Relaxed structures from a DFT study of HBr adsorbed on bare InP(110)

They can include metastable forms and reference structures, such as a clean host or a free molecule. Learned potentials proposed many of the starting structures, and made any amorphous part.

A slab (BrHIn30P30), relaxed in r2SCAN+rVV10 with the first 24 atoms held:
62
Lattice="12.4857 0 0 0 11.7716 0 0 0 26" pbc="T T F"
P 2.082 1.655 5
P 6.243 1.657 5.001
P 10.404 1.655 5
P 2.081 7.543 5.002
P 6.243 7.545 5.001
P 10.405 7.543 5.002
In 0 0.414 5.651
In 4.163 0.413 5.651
In 8.323 0.413 5.651
In 0 6.3 5.651
In 4.162 6.301 5.651
In 8.323 6.301 5.651
In 2.083 2.927 7.23
In 6.243 2.928 7.231
In 10.403 2.927 7.23
In 2.08 8.813 7.234
In 6.243 8.815 7.232
In 10.406 8.813 7.234
P 0 4.403 7.308
P 4.162 4.407 7.311
P 8.323 4.407 7.311
P 0 10.293 7.313
P 4.161 10.292 7.313
P 8.325 10.292 7.313
In 0.005 0.008 9.405
In 4.172 0.013 9.401
P 2.085 1.509 9.386
P 6.253 1.502 9.378
P 10.399 1.488 9.377
In 4.181 5.902 9.38
In 8.315 5.889 9.397
In 12.466 5.902 9.373
P 2.079 7.375 9.371
P 6.248 7.408 9.405
P 10.394 7.402 9.402
In 8.319 11.761 9.407
P 4.176 4.375 11.432
P 12.483 4.353 11.406
In 2.12 8.915 11.413
In 10.382 2.892 11.533
P 8.304 4.379 11.458
In 10.404 8.837 11.549
P 0 10.317 11.518
P 8.317 10.304 11.515
P 4.177 10.367 11.494
In 6.23 2.846 11.576
In 2.104 2.872 11.578
In 6.214 8.848 11.559
In 4.399 6.185 13.126
In 12.263 6.16 13.089
In 8.318 6.264 13.112
In 8.284 0.438 13.195
In 0.024 0.465 13.191
P 2.08 7.227 13.405
In 4.124 0.194 13.528
P 2.085 1.709 13.807
P 6.205 1.659 13.811
P 10.391 1.673 13.782
P 6.303 7.578 13.829
P 10.368 7.555 13.809
H 2.095 8.119 14.504
Br 3.904 10.199 15.376

A slab (BrHIn30P30), relaxed in r2SCAN+rVV10 with the first 24 atoms held:
62
Lattice="12.4857 0 0 0 11.7716 0 0 0 26" pbc="T T F"
P 2.082 1.655 5
P 6.243 1.657 5.001
P 10.404 1.655 5
P 2.081 7.543 5.002
P 6.243 7.545 5.001
P 10.405 7.543 5.002
In 0 0.414 5.651
In 4.163 0.413 5.651
In 8.323 0.413 5.651
In 0 6.3 5.651
In 4.162 6.301 5.651
In 8.323 6.301 5.651
In 2.083 2.927 7.23
In 6.243 2.928 7.231
In 10.403 2.927 7.23
In 2.08 8.813 7.234
In 6.243 8.815 7.232
In 10.406 8.813 7.234
P 0 4.403 7.308
P 4.162 4.407 7.311
P 8.323 4.407 7.311
P 0 10.293 7.313
P 4.161 10.292 7.313
P 8.325 10.292 7.313
In 4.159 0.016 9.388
In 8.32 0.011 9.391
In 12.484 0.013 9.391
P 2.078 1.512 9.394
P 6.242 1.512 9.389
P 10.401 1.51 9.39
In 0.003 5.89 9.388
In 4.159 5.894 9.39
In 8.328 5.898 9.388
P 2.08 7.393 9.392
P 6.243 7.39 9.386
P 10.409 7.394 9.391
In 6.245 2.928 11.547
In 10.4 2.931 11.546
P 0.003 4.396 11.465
P 4.16 4.402 11.467
P 8.321 4.415 11.469
In 2.08 8.817 11.548
In 6.234 8.819 11.532
In 10.4 8.818 11.545
P 4.159 10.294 11.451
P 8.319 10.295 11.473
P 12.483 10.293 11.47
In 2.086 2.914 11.565
In 0.007 0.415 13.133
In 8.324 0.424 13.131
In 4.142 6.298 13.12
In 8.316 6.31 13.128
In 12.469 6.294 13.116
In 4.186 0.344 13.195
P 2.097 1.633 13.787
P 6.248 1.67 13.769
P 10.41 1.659 13.778
P 2.061 7.535 13.776
P 6.222 7.546 13.768
P 10.398 7.547 13.779
Br 4.418 10.245 15.599
H 3.742 11.253 16.352

A slab (BrHIn30P30), relaxed in r2SCAN+rVV10 with the first 24 atoms held:
62
Lattice="12.4857 0 0 0 11.7716 0 0 0 26" pbc="T T F"
P 2.082 1.655 5
P 6.243 1.657 5.001
P 10.404 1.655 5
P 2.081 7.543 5.002
P 6.243 7.545 5.001
P 10.405 7.543 5.002
In 0 0.414 5.651
In 4.163 0.413 5.651
In 8.323 0.413 5.651
In 0 6.3 5.651
In 4.162 6.301 5.651
In 8.323 6.301 5.651
In 2.083 2.927 7.23
In 6.243 2.928 7.231
In 10.403 2.927 7.23
In 2.08 8.813 7.234
In 6.243 8.815 7.232
In 10.406 8.813 7.234
P 0 4.403 7.308
P 4.162 4.407 7.311
P 8.323 4.407 7.311
P 0 10.293 7.313
P 4.161 10.292 7.313
P 8.325 10.292 7.313
In 4.179 0.02 9.376
In 8.33 0.005 9.397
In 12.465 0.019 9.38
P 2.081 1.493 9.371
P 6.252 1.518 9.4
P 10.397 1.523 9.406
In 4.156 5.893 9.404
In 8.327 5.875 9.406
In 12.474 5.896 9.397
P 2.074 7.393 9.387
P 6.247 7.373 9.376
P 10.393 7.386 9.379
In 2.037 3.032 11.415
P 4.16 10.238 11.405
P 12.467 10.263 11.432
In 6.24 2.951 11.549
P 4.159 4.432 11.518
P 8.326 4.419 11.516
P 12.466 4.483 11.494
In 6.261 8.777 11.531
P 8.339 10.265 11.457
In 10.429 2.964 11.559
In 10.414 8.732 11.575
In 2.053 8.757 11.579
In 4.381 0.271 13.089
In 12.243 0.301 13.128
In 8.326 0.377 13.111
In 8.359 6.326 13.195
In 4.131 6.352 13.19
P 2.079 1.341 13.406
In 0.029 6.082 13.528
P 6.275 1.667 13.808
P 10.339 1.694 13.83
P 10.436 7.549 13.811
P 2.07 7.595 13.808
P 6.25 7.559 13.781
H 2.065 2.23 14.508
Br 0.237 4.313 15.374
